Relaxed structures from a DFT study of a free-standing (0001) film of 7 cation layers cut from wurtzite (P63mc) GaN; bare

They can include metastable forms, forms that only their symmetry keeps from distorting, and reference structures, such as a clean host or a free molecule. Many lattices were held, and may come from another functional. Learned potentials proposed many of the starting structures, and made any amorphous part.

A film (7 Ga and 7 N atoms), relaxed in r2SCAN+rVV10:
14
Lattice="3.1847 0 0 1.5923 2.758 0 0 0 29.9" pbc="T T F"
N 3.171 1.838 7.002
Ga 1.579 0.919 7.339
N 1.585 0.914 9.407
Ga 3.177 1.834 9.946
N 3.177 1.834 11.947
Ga 1.585 0.915 12.53
N 1.585 0.915 14.52
Ga 3.177 1.834 15.106
N 3.178 1.835 17.096
Ga 1.586 0.915 17.683
N 1.587 0.916 19.675
Ga 3.179 1.835 20.266
N 3.18 1.836 22.28
Ga 1.588 0.916 22.898

A film (7 Ga and 7 N atoms), relaxed in r2SCAN+rVV10:
14
Lattice="3.1847 0 0 1.5923 2.758 0 0 0 29.1" pbc="T T F"
N 3.163 1.824 7.017
Ga 1.571 0.905 7.069
N 1.574 0.907 9.532
Ga 3.166 1.827 9.519
Ga 1.578 0.912 12.042
N 3.17 1.832 12.04
N 1.582 0.915 14.55
Ga 3.174 1.834 14.55
Ga 1.583 0.916 17.059
N 3.175 1.835 17.06
N 1.582 0.916 19.568
Ga 3.174 1.835 19.581
Ga 1.581 0.916 22.031
N 3.173 1.835 22.083
